Relaxed point defects in Cu2CdSiS4 (Pmn21)

Each is one defect in a periodic cell, named by the atoms that it adds and removes. Nearby atoms may have rearranged, and its site needn't be the most stable one. Unless it was free, the lattice is the bulk crystal's, which may come from another functional.

One S vacancy (Cd8Cu16S31Si8, charge -2), loosely relaxed in r2SCAN+rVV10:
63
Lattice="7.5816 6.4047 -6.2193 7.5816 -6.4047 -6.2193 -7.5816 6.4047 -6.2193" pbc="T T T"
S 7.557 5.425 -16.115
Cu 5.696 4.143 -15.535
Cu 9.538 4.438 -15.521
Cd 3.775 7.258 -15.524
S 7.578 1.63 -13.296
S 2.007 4.276 -13.277
S 2.115 10.634 -13.29
S 5.399 4.242 -13.241
S 9.704 4.262 -13.239
S 3.78 0.923 -13.06
S 11.39 0.878 -13.015
S 3.782 7.328 -12.991
Cd 7.545 5.372 -12.463
Cu 1.891 2.127 -12.436
Si 3.691 5.256 -12.439
Cu 1.85 8.505 -12.404
Cu 5.588 2.123 -12.32
Cu 9.567 2.098 -12.341
Cd -0.069 4.85 -11.59
S 11.379 -1.455 -10.375
S 3.877 -1.324 -10.395
S 3.569 5.03 -10.313
S -1.736 2.075 -10.15
S 1.688 2.119 -10.166
S 5.883 2.175 -10.064
S 9.301 2.163 -10.071
S -1.492 8.415 -10.095
S 1.798 8.733 -10.131
S 7.607 -0.892 -9.978
S 7.55 5.467 -9.916
Cu -1.542 4.367 -9.486
Cu 5.765 -2.101 -9.354
Si 0.009 1.101 -9.395
Cd -3.674 7.38 -9.39
Cd 3.781 7.375 -9.36
Cu 9.445 -2.096 -9.316
Cd 3.757 0.967 -9.296
Cu 5.557 4.367 -9.333
Cu 9.51 4.352 -9.349
Cu 0.966 5.262 -9.259
Si 7.592 1.133 -9.246
Si 0.316 7.424 -9.168
S 0.01 1.295 -7.251
S 7.586 -5.096 -7.248
S -2.025 4.293 -7.162
S 2.023 4.279 -7.198
S 5.501 -2.174 -7.106
S 7.613 1.103 -7.139
S 5.463 4.175 -7.048
S 3.825 0.924 -6.756
Si 3.851 -1.16 -6.252
Cu -1.884 2.138 -6.281
Cu 1.901 2.147 -6.28
Si 3.741 5.203 -6.29
Si -3.751 5.261 -6.304
Cd 0.013 5.646 -6.291
Cu 5.688 -4.302 -6.217
Cd 7.571 5.384 -6.218
Cu 5.791 2.026 -6.142
S 3.9 -1.393 -4.113
S 1.733 2.139 -3.967
S -1.668 2.156 -3.983
Si 0.021 1.139 -3.166

One S vacancy (Cd8Cu16S31Si8), relaxed in r2SCAN+rVV10:
63
Lattice="7.5816 6.4047 -6.2193 7.5816 -6.4047 -6.2193 -7.5816 6.4047 -6.2193" pbc="T T T"
S 7.584 5.487 -16.111
Cu 5.694 4.315 -15.54
Cu 9.475 4.317 -15.542
S 7.585 1.269 -13.655
S 5.448 4.201 -13.273
S 9.722 4.202 -13.274
S 2.101 10.627 -13.275
S 1.942 4.348 -13.132
S 3.799 0.911 -13.007
S 11.369 0.911 -13.007
S 3.816 7.309 -13.036
Cu 5.752 2.036 -12.488
Cu 9.416 2.038 -12.486
Cu 1.928 2.142 -12.497
Si 3.755 5.246 -12.466
Cd 7.584 5.39 -12.466
Cu 1.911 8.465 -12.462
Cd 0.003 11.811 -12.433
Cd 0.006 5.602 -11.652
S 3.819 -1.363 -10.319
S 11.351 -1.365 -10.319
S 3.812 5.154 -10.317
S -1.68 2.131 -10.209
S 1.681 2.131 -10.208
S 5.898 2.187 -10.198
S 9.27 2.188 -10.197
S -1.683 8.618 -10.214
S 1.689 8.619 -10.215
S 7.584 -0.886 -9.933
S 7.583 5.511 -9.925
Si 0.004 7.389 -9.625
Cd 3.825 0.971 -9.347
Cd 11.341 0.969 -9.347
Si 0.001 1.14 -9.324
Si 7.584 1.166 -9.337
Cu 5.694 4.318 -9.326
Cu 9.473 4.321 -9.328
Cd -3.756 7.486 -9.321
Cd 3.762 7.485 -9.321
Cu 5.741 -2.037 -9.199
Cu 9.428 -2.034 -9.202
Cu -2.293 3.991 -9.206
Cu 2.293 3.994 -9.209
S 7.585 -5.076 -7.211
S 0.003 1.346 -7.2
S 7.583 1.287 -7.222
S 5.486 4.223 -7.054
S -2.078 4.229 -7.026
S 2.082 4.229 -7.028
S 5.647 -2.057 -6.911
S 3.769 0.904 -6.816
Cu 5.659 -4.263 -6.279
Si 3.833 -1.159 -6.247
Cu -1.909 2.087 -6.168
Cu 1.913 2.088 -6.164
Cu 5.674 2.059 -6.242
Si -3.795 5.25 -6.235
Si 3.799 5.248 -6.236
Cd 0.002 5.501 -6.223
S 3.775 -1.249 -4.098
S -1.685 2.224 -3.901
S 1.69 2.225 -3.899
Si 0.002 1.166 -3.123

One S vacancy (Cd8Cu16S31Si8, charge -1, atomic moments summing to 0.7 μB), relaxed in r2SCAN+rVV10:
63
Lattice="7.5816 6.4047 -6.2193 7.5816 -6.4047 -6.2193 -7.5816 6.4047 -6.2193" pbc="T T T"
S 7.569 5.45 -16.129
Cu 5.706 4.16 -15.541
Cu 9.498 4.333 -15.537
Cd 3.803 7.316 -15.539
S 7.591 1.479 -13.346
S 2.009 4.278 -13.251
S 2.111 10.606 -13.274
S 5.425 4.216 -13.244
S 9.694 4.234 -13.247
S 3.777 0.914 -13.027
S 11.397 0.893 -13.009
S 3.808 7.314 -13.001
Cd 7.551 5.383 -12.457
Cu 1.904 2.129 -12.413
Cu 5.638 2.09 -12.354
Cu 9.535 2.085 -12.361
Si 3.719 5.245 -12.44
Cu 1.878 8.463 -12.401
Cd -0.087 5.1 -11.738
S 11.388 -1.418 -10.359
S 3.825 -1.328 -10.367
S 3.595 5.034 -10.31
S -1.691 2.148 -10.154
S 1.678 2.211 -10.14
S 5.903 2.181 -10.085
S 9.294 2.162 -10.084
S -1.534 8.407 -10.109
S 1.768 8.607 -10.125
S 7.59 -0.91 -9.912
S 7.562 5.481 -9.91
Cu -1.544 4.407 -9.508
Si 0.025 1.127 -9.385
Cd -3.727 7.391 -9.354
Cu 5.712 -2.086 -9.32
Cu 9.46 -2.086 -9.297
Cd 3.762 1.005 -9.327
Cu 9.509 4.346 -9.334
Cu 5.582 4.367 -9.326
Cu 1.013 5.141 -9.346
Cd 3.845 7.374 -9.349
Si 7.593 1.13 -9.248
Si 0.217 7.355 -9.23
S 7.599 -5.082 -7.24
S 0.013 1.302 -7.244
S -2.039 4.287 -7.161
S 2.029 4.305 -7.186
S 5.509 -2.166 -7.065
S 7.607 1.124 -7.129
S 5.465 4.172 -7.044
S 3.803 0.917 -6.778
Cu -1.88 2.14 -6.271
Cu 1.898 2.158 -6.277
Si -3.766 5.247 -6.287
Si 3.759 5.222 -6.28
Cu 5.695 -4.307 -6.216
Si 3.825 -1.158 -6.246
Cu 5.757 2.023 -6.16
Cd 7.572 5.393 -6.235
Cd -0.005 5.545 -6.196
S 3.898 -1.373 -4.105
S -1.658 2.182 -3.978
S 1.732 2.166 -3.969
Si 0.029 1.155 -3.158

One S vacancy (Cd8Cu16S31Si8, charge +2), relaxed in r2SCAN+rVV10:
63
Lattice="7.5816 6.4047 -6.2193 7.5816 -6.4047 -6.2193 -7.5816 6.4047 -6.2193" pbc="T T T"
S 7.851 5.481 -16.263
Cu 5.868 4.64 -15.518
Cu 9.532 4.163 -15.447
S 7.606 1.358 -13.429
S 5.485 4.249 -13.281
S 2.052 4.295 -13.278
S 2.089 10.618 -13.264
S 9.679 4.202 -13.204
Cu 2.068 2.1 -13.064
S 3.876 0.889 -12.971
S 11.38 0.887 -13.021
S 3.781 7.317 -12.987
Si 3.778 5.252 -12.464
Cu 5.729 2.127 -12.434
Cu 9.521 2.052 -12.417
Cu 1.894 8.482 -12.425
Cd 7.596 5.34 -12.323
S 3.735 -1.41 -10.336
S 11.387 -1.358 -10.325
S 3.775 4.912 -10.348
S -1.707 2.14 -10.154
S 5.944 2.242 -10.182
S 9.292 2.235 -10.168
S 1.703 8.514 -10.162
S -1.688 8.731 -10.093
S 7.576 -0.871 -9.882
S -0.12 5.525 -9.908
S 7.58 5.511 -9.836
Si 7.624 1.206 -9.351
Cu 9.464 -2.084 -9.332
Cu 5.676 -2.046 -9.284
Cd 11.249 0.968 -9.302
Cu -1.926 4.246 -9.252
Cu 5.704 4.348 -9.284
Cu 9.498 4.354 -9.303
Cd 3.793 7.276 -9.337
Cd -3.787 7.475 -9.323
Si -0.034 7.599 -9.335
Cd 4.359 0.655 -9.159
Cu 1.888 4.87 -9.213
Si -0.697 0.649 -9.089
S 7.577 -5.026 -7.215
S -0.052 1.248 -7.195
S 7.558 1.391 -7.221
S 2.048 4.25 -7.067
S 5.481 -2.182 -7.008
S -2.087 4.187 -7
S 5.437 4.188 -7.043
S 3.783 0.892 -6.766
Cd 7.536 5.412 -6.374
Cu 1.919 2.101 -6.285
Cu 5.648 -4.324 -6.191
Si 3.786 -1.175 -6.181
Cd 7.549 -0.921 -6.215
Si -3.797 5.214 -6.249
Si 3.77 5.238 -6.237
Cd -0.041 5.456 -6.189
Cu -1.91 2.056 -6.146
Cu 5.655 2.097 -6.128
S 3.814 -1.291 -4.052
S 1.656 2.189 -4.001
S -1.745 2.191 -3.894
Si -0.029 1.185 -3.136

One S vacancy (Cd8Cu16S31Si8, charge +1, atomic moments summing to 0.7 μB), relaxed in r2SCAN+rVV10:
63
Lattice="7.5816 6.4047 -6.2193 7.5816 -6.4047 -6.2193 -7.5816 6.4047 -6.2193" pbc="T T T"
S 7.869 5.562 -16.252
Cu 5.852 4.638 -15.527
Cd 3.803 7.415 -15.542
Cu 9.495 4.207 -15.435
Si 6.647 6.985 -15.23
S 7.613 1.362 -13.426
S 5.481 4.224 -13.273
S 2.048 4.292 -13.275
S 2.075 10.629 -13.277
S 9.666 4.216 -13.195
Cu 2.065 2.093 -13.069
S 3.878 0.886 -12.962
S 11.388 0.891 -13.036
S 3.758 7.316 -12.966
Si 3.784 5.249 -12.471
Cu 5.731 2.112 -12.415
Cu 9.535 2.06 -12.415
Cd 7.57 5.42 -12.368
Cu 1.883 8.501 -12.409
S 3.735 -1.427 -10.344
S 11.362 -1.36 -10.343
S 3.78 4.911 -10.35
S -1.608 2.231 -10.209
S 5.963 2.231 -10.168
S 9.33 2.202 -10.155
S 1.703 8.544 -10.146
S -1.688 8.718 -10.102
S 7.579 -0.874 -9.891
S -0.111 5.542 -9.901
S 7.581 5.505 -9.863
Cd 3.79 7.283 -9.353
Cu 9.455 -2.088 -9.333
Cu 5.682 -2.049 -9.303
Si 7.649 1.198 -9.345
Cu -1.934 4.271 -9.259
Cu 5.711 4.345 -9.284
Cu 9.488 4.336 -9.322
Cd -3.779 7.477 -9.317
Si -0.029 7.612 -9.335
Cd 4.371 0.63 -9.161
Cu 1.897 4.873 -9.22
S 7.577 -5.039 -7.236
S -0.02 1.298 -7.214
S 7.566 1.38 -7.216
S 2.05 4.258 -7.077
S 5.467 -2.17 -7.029
S -2.097 4.181 -7.009
S 5.444 4.201 -7.046
S 3.784 0.904 -6.773
Cu 1.919 2.113 -6.287
Si -3.803 5.205 -6.252
Cd 7.53 5.426 -6.292
Cu 5.659 -4.318 -6.211
Si 3.776 -1.162 -6.189
Cd 7.538 -0.936 -6.206
Cu -1.9 2.029 -6.17
Si 3.766 5.242 -6.243
Cd -0.049 5.449 -6.205
Cu 5.659 2.1 -6.138
S 3.8 -1.277 -4.061
S 1.667 2.186 -3.998
S -1.737 2.186 -3.907
Si -0.023 1.174 -3.148

One S vacancy (Cd8Cu16S31Si8, charge +2), loosely relaxed in HSE06:
63
Lattice="7.5816 6.4047 -6.2193 7.5816 -6.4047 -6.2193 -7.5816 6.4047 -6.2193" pbc="T T T"
S 7.835 5.524 -16.272
Cu 5.882 4.62 -15.542
Cu 9.527 4.171 -15.435
S 7.608 1.337 -13.445
S 2.055 4.303 -13.259
S 5.485 4.28 -13.29
S 9.675 4.218 -13.187
S 2.098 10.628 -13.238
S 3.883 0.872 -12.989
S 11.373 0.862 -13.047
Cu 2.063 2.096 -12.985
S 3.784 7.299 -13.011
Si 3.779 5.255 -12.474
Cu 9.525 2.042 -12.422
Cu 5.733 2.131 -12.445
Cu 1.896 8.471 -12.413
Cd 7.59 5.333 -12.317
S 3.771 4.94 -10.368
S 3.737 -1.376 -10.339
S 11.401 -1.349 -10.337
S 5.945 2.234 -10.171
S 9.28 2.224 -10.154
S -1.737 2.112 -10.135
S 1.706 8.501 -10.14
S -1.672 8.701 -10.082
S 7.572 -0.852 -9.896
S -0.113 5.536 -9.93
S 7.573 5.528 -9.84
Si 7.616 1.201 -9.351
Cd 3.806 7.281 -9.352
Cu 5.683 -2.058 -9.287
Cu 9.463 -2.069 -9.329
Cd 11.219 0.946 -9.305
Cu 5.69 4.36 -9.276
Cu 9.495 4.366 -9.293
Cd -3.767 7.46 -9.329
Si -0.026 7.584 -9.337
Cd 4.316 0.701 -9.185
Cu -1.927 4.263 -9.246
Cu 1.88 4.825 -9.213
Si -0.63 0.706 -9.112
S 7.576 -5.038 -7.221
S -0.052 1.237 -7.212
S 7.559 1.384 -7.237
S 5.475 -2.171 -6.996
S -2.089 4.202 -6.984
S 5.434 4.197 -7.022
S 2.052 4.253 -7.038
S 3.778 0.874 -6.79
Cd 7.538 5.407 -6.406
Cu 1.924 2.096 -6.258
Cu 5.635 -4.342 -6.205
Si 3.785 -1.172 -6.191
Cd 7.542 -0.913 -6.229
Si -3.792 5.221 -6.245
Si 3.768 5.24 -6.237
Cd -0.038 5.458 -6.193
Cu -1.918 2.053 -6.147
Cu 5.651 2.079 -6.124
S 3.81 -1.28 -4.075
S 1.668 2.174 -3.957
S -1.728 2.174 -3.886
Si -0.019 1.184 -3.128

One S vacancy (Cd8Cu16S31Si8, charge +1, atomic moments summing to 0.6 μB), relaxed in HSE06:
63
Lattice="7.5816 6.4047 -6.2193 7.5816 -6.4047 -6.2193 -7.5816 6.4047 -6.2193" pbc="T T T"
S 7.877 5.604 -16.263
Cd 3.799 7.406 -15.554
Cu 5.86 4.652 -15.534
Cu 9.489 4.211 -15.426
Si 6.659 6.992 -15.235
S 7.612 1.341 -13.444
S 5.481 4.244 -13.267
S 2.047 4.296 -13.257
S 2.08 10.64 -13.253
S 9.659 4.231 -13.175
S 11.381 0.863 -13.06
S 3.881 0.866 -12.985
Cu 2.057 2.082 -13.029
S 3.771 7.296 -12.997
Si 3.784 5.248 -12.484
Cu 5.733 2.109 -12.419
Cu 9.534 2.05 -12.416
Cd 7.564 5.425 -12.371
Cu 1.891 8.488 -12.405
S 11.366 -1.337 -10.357
S 3.776 4.939 -10.372
S 3.737 -1.409 -10.35
S -1.628 2.212 -10.189
S 5.97 2.217 -10.153
S 9.328 2.195 -10.139
S 1.711 8.522 -10.127
S -1.689 8.709 -10.081
S 7.573 -0.856 -9.904
S 7.576 5.521 -9.871
S -0.108 5.564 -9.917
Cd 3.8 7.285 -9.363
Cu 5.685 -2.056 -9.299
Cu 9.455 -2.075 -9.33
Si 7.651 1.192 -9.343
Cu -1.932 4.282 -9.252
Cu 5.702 4.355 -9.283
Cu 9.49 4.35 -9.312
Cd -3.767 7.471 -9.325
Si -0.031 7.612 -9.342
Cd 4.345 0.653 -9.182
Cu 1.89 4.855 -9.218
S 7.57 -5.054 -7.252
S -0.016 1.286 -7.232
S 7.567 1.366 -7.227
S 2.049 4.269 -7.051
S 5.465 -2.157 -7.013
S -2.099 4.194 -6.991
S 5.451 4.212 -7.03
S 3.785 0.885 -6.794
Cu 1.922 2.105 -6.276
Si -3.801 5.209 -6.252
Cd 7.53 5.427 -6.301
Cu 5.644 -4.333 -6.212
Si 3.775 -1.162 -6.197
Cd 7.536 -0.933 -6.216
Cu -1.895 2.019 -6.166
Si 3.771 5.239 -6.247
Cd -0.049 5.448 -6.209
Cu 5.658 2.091 -6.129
S 3.802 -1.26 -4.081
S 1.677 2.172 -3.967
S -1.735 2.166 -3.891
Si -0.019 1.175 -3.152

One S vacancy (Cd8Cu16S31Si8), relaxed in HSE06:
63
Lattice="7.5816 6.4047 -6.2193 7.5816 -6.4047 -6.2193 -7.5816 6.4047 -6.2193" pbc="T T T"
S 7.595 5.48 -16.095
Cd 3.927 7.467 -15.584
Cu 5.682 4.336 -15.51
Cu 9.5 4.306 -15.548
S 7.6 1.331 -13.435
S 5.477 4.218 -13.226
S 9.668 4.204 -13.249
S 2.039 4.284 -13.204
S 2.092 10.646 -13.246
S 3.884 0.866 -13.021
S 11.403 0.879 -12.986
S 3.804 7.274 -13.028
Cu 2.04 2.069 -12.942
Si 3.788 5.237 -12.459
Cu 9.51 2.058 -12.379
Cd 7.592 5.419 -12.449
Cu 1.927 8.475 -12.413
Cd -0.007 11.791 -12.386
Cu 5.74 2.093 -12.318
S 11.357 -1.289 -10.299
S 3.783 -1.194 -10.315
S 3.822 5.001 -10.334
S 9.256 2.142 -10.102
S -1.437 2.167 -10.127
S 1.727 8.538 -10.126
S -1.694 8.579 -10.141
S 5.732 2.08 -10.049
S 7.563 -0.887 -9.884
S -0.027 5.534 -9.896
S 7.581 5.501 -9.918
Cd 3.024 1.169 -9.497
Cu 5.655 -2.063 -9.316
Cu 9.451 -2.075 -9.287
Si 0.311 1.137 -9.332
Si 7.508 1.165 -9.332
Cu -1.885 4.273 -9.287
Cu 5.75 4.26 -9.285
Cu 9.479 4.32 -9.322
Cd 3.808 7.333 -9.297
Si 0 7.587 -9.336
Cu 1.949 4.757 -9.166
S 7.576 -5.119 -7.232
S 0.023 1.324 -7.206
S 7.579 1.361 -7.211
S 5.469 -2.187 -7.027
S -2.103 4.219 -6.997
S 2.09 4.237 -6.983
S 5.48 4.223 -6.997
S 3.772 0.86 -6.917
Si 3.769 -1.154 -6.277
Cd 7.496 -0.932 -6.211
Cu -1.898 2.05 -6.182
Cu 1.935 2.022 -6.171
Cu 5.616 2.03 -6.21
Si -3.802 5.225 -6.207
Si 3.803 5.24 -6.199
Cd -0.03 5.437 -6.18
Cu 5.708 -4.325 -6.145
S 3.813 -1.354 -4.147
S -1.717 2.163 -3.896
S 1.697 2.158 -3.891
Cd 3.808 0.938 -3.129
Si -0.014 1.139 -3.138

One S vacancy (Cd8Cu16S31Si8, charge -1, atomic moments summing to 0.6 μB), relaxed in HSE06:
63
Lattice="7.5816 6.4047 -6.2193 7.5816 -6.4047 -6.2193 -7.5816 6.4047 -6.2193" pbc="T T T"
S 7.702 5.808 -16.112
Cu 5.842 4.51 -15.566
Cu 9.453 4.401 -15.537
Cd 3.84 7.322 -15.521
S 7.574 1.309 -13.448
S 5.474 4.254 -13.259
S 2.069 4.151 -13.161
S 9.653 4.233 -13.239
S 2.074 10.659 -13.229
S 11.362 0.842 -13.013
S 3.764 0.879 -13.022
S 3.761 7.242 -12.974
Cu 5.664 2.085 -12.427
Cu 9.487 2.062 -12.396
Si 3.767 5.197 -12.411
Cd -0.04 5.414 -12.396
Cd 7.575 5.461 -12.442
Cu 1.891 8.494 -12.395
Cd 0.003 11.928 -12.393
Cu 2.398 2.268 -11.81
S 11.374 -1.387 -10.35
S 3.82 -1.271 -10.323
S 3.618 4.934 -10.296
S 9.33 2.147 -10.1
S -1.764 2.234 -10.139
S 5.932 2.164 -10.142
S 1.7 8.598 -10.101
S -1.656 8.651 -10.132
S 7.626 -0.893 -9.934
S 0.034 5.506 -9.879
S 7.529 5.519 -9.9
Cd 3.526 1.186 -9.588
Cu 1.82 3.25 -9.565
Si 7.601 1.155 -9.354
Si 0.001 7.557 -9.357
Cu 5.719 -2.061 -9.315
Si 0.124 1.547 -9.346
Cu 5.624 4.334 -9.318
Cu 9.445 4.338 -9.311
Cu -1.931 4.396 -9.342
Cd 3.743 7.274 -9.326
Cu 9.474 -2.138 -9.245
S 7.641 -5.002 -7.22
S 7.585 1.301 -7.225
S -0.052 1.368 -7.194
S 2.122 4.19 -7.142
S 5.459 -2.167 -7.027
S -2.111 4.244 -7.037
S 5.53 4.244 -7.013
S 3.768 0.889 -6.936
Si 3.766 -1.119 -6.278
Si 3.786 5.189 -6.262
Cd 0.047 5.376 -6.263
Cu 5.676 -4.354 -6.207
Cu 5.634 2.05 -6.211
Cu -1.949 2.098 -6.159
Cu 1.897 2.062 -6.211
Si -3.796 5.237 -6.215
S 3.743 -1.24 -4.149
S -1.762 2.147 -3.869
S 1.655 2.153 -3.931
Cd 3.804 1.064 -3.126
Si -0.037 1.16 -3.093

One S vacancy (Cd8Cu16S31Si8, charge -2), loosely relaxed in HSE06:
63
Lattice="7.5816 6.4047 -6.2193 7.5816 -6.4047 -6.2193 -7.5816 6.4047 -6.2193" pbc="T T T"
S 7.673 5.863 -16.078
Cu 5.846 4.549 -15.557
Cu 9.437 4.457 -15.551
Cd 3.784 7.268 -15.491
S 7.564 1.322 -13.453
S 5.461 4.25 -13.251
S 9.668 4.233 -13.25
S 2.091 4.149 -13.151
S 2.077 10.661 -13.229
S 3.805 0.831 -13.115
S 11.351 0.832 -13.009
S 3.747 7.254 -12.961
Cu 5.638 2.076 -12.413
Cu 9.485 2.065 -12.402
Si 3.773 5.215 -12.385
Cd -0.015 5.394 -12.372
Cd 7.574 5.418 -12.417
Cu 1.877 8.504 -12.382
Cd 0.02 11.952 -12.345
Cu 2.611 2.308 -11.821
S 11.366 -1.42 -10.35
S 3.839 -1.319 -10.347
S 3.634 5.001 -10.282
S -1.9 2.198 -10.133
S 5.973 2.166 -10.142
S 9.347 2.152 -10.103
S 1.681 8.635 -10.093
S -1.659 8.688 -10.14
S 7.645 -0.883 -9.948
S 0.018 5.528 -9.86
S 7.527 5.514 -9.876
Cd 3.511 1.184 -9.651
Cu 1.785 3.103 -9.622
Si 7.623 1.166 -9.359
Cu -1.931 4.373 -9.351
Si -0.016 7.58 -9.365
Cu 5.747 -2.033 -9.31
Si 0.032 1.651 -9.301
Cu 5.607 4.315 -9.309
Cu 9.445 4.337 -9.304
Cd 3.737 7.316 -9.326
Cu 9.469 -2.15 -9.23
S 7.645 -4.997 -7.216
S 7.591 1.282 -7.224
S 2.13 4.19 -7.163
S -0.096 1.31 -7.141
S 5.474 -2.166 -7.026
S -2.089 4.216 -7.042
S 5.545 4.254 -7.003
S 3.772 0.883 -6.938
Si 3.776 -1.114 -6.281
Si 3.782 5.176 -6.262
Cd 0.063 5.375 -6.289
Cu 5.672 -4.359 -6.207
Cu 1.874 2.062 -6.247
Cu 5.635 2.055 -6.227
Si -3.771 5.22 -6.233
Cu -1.96 2.089 -6.122
S 3.738 -1.257 -4.158
S 1.648 2.15 -3.947
S -1.753 2.161 -3.844
Cd 3.815 1.058 -3.194
Si -0.035 1.157 -3.083
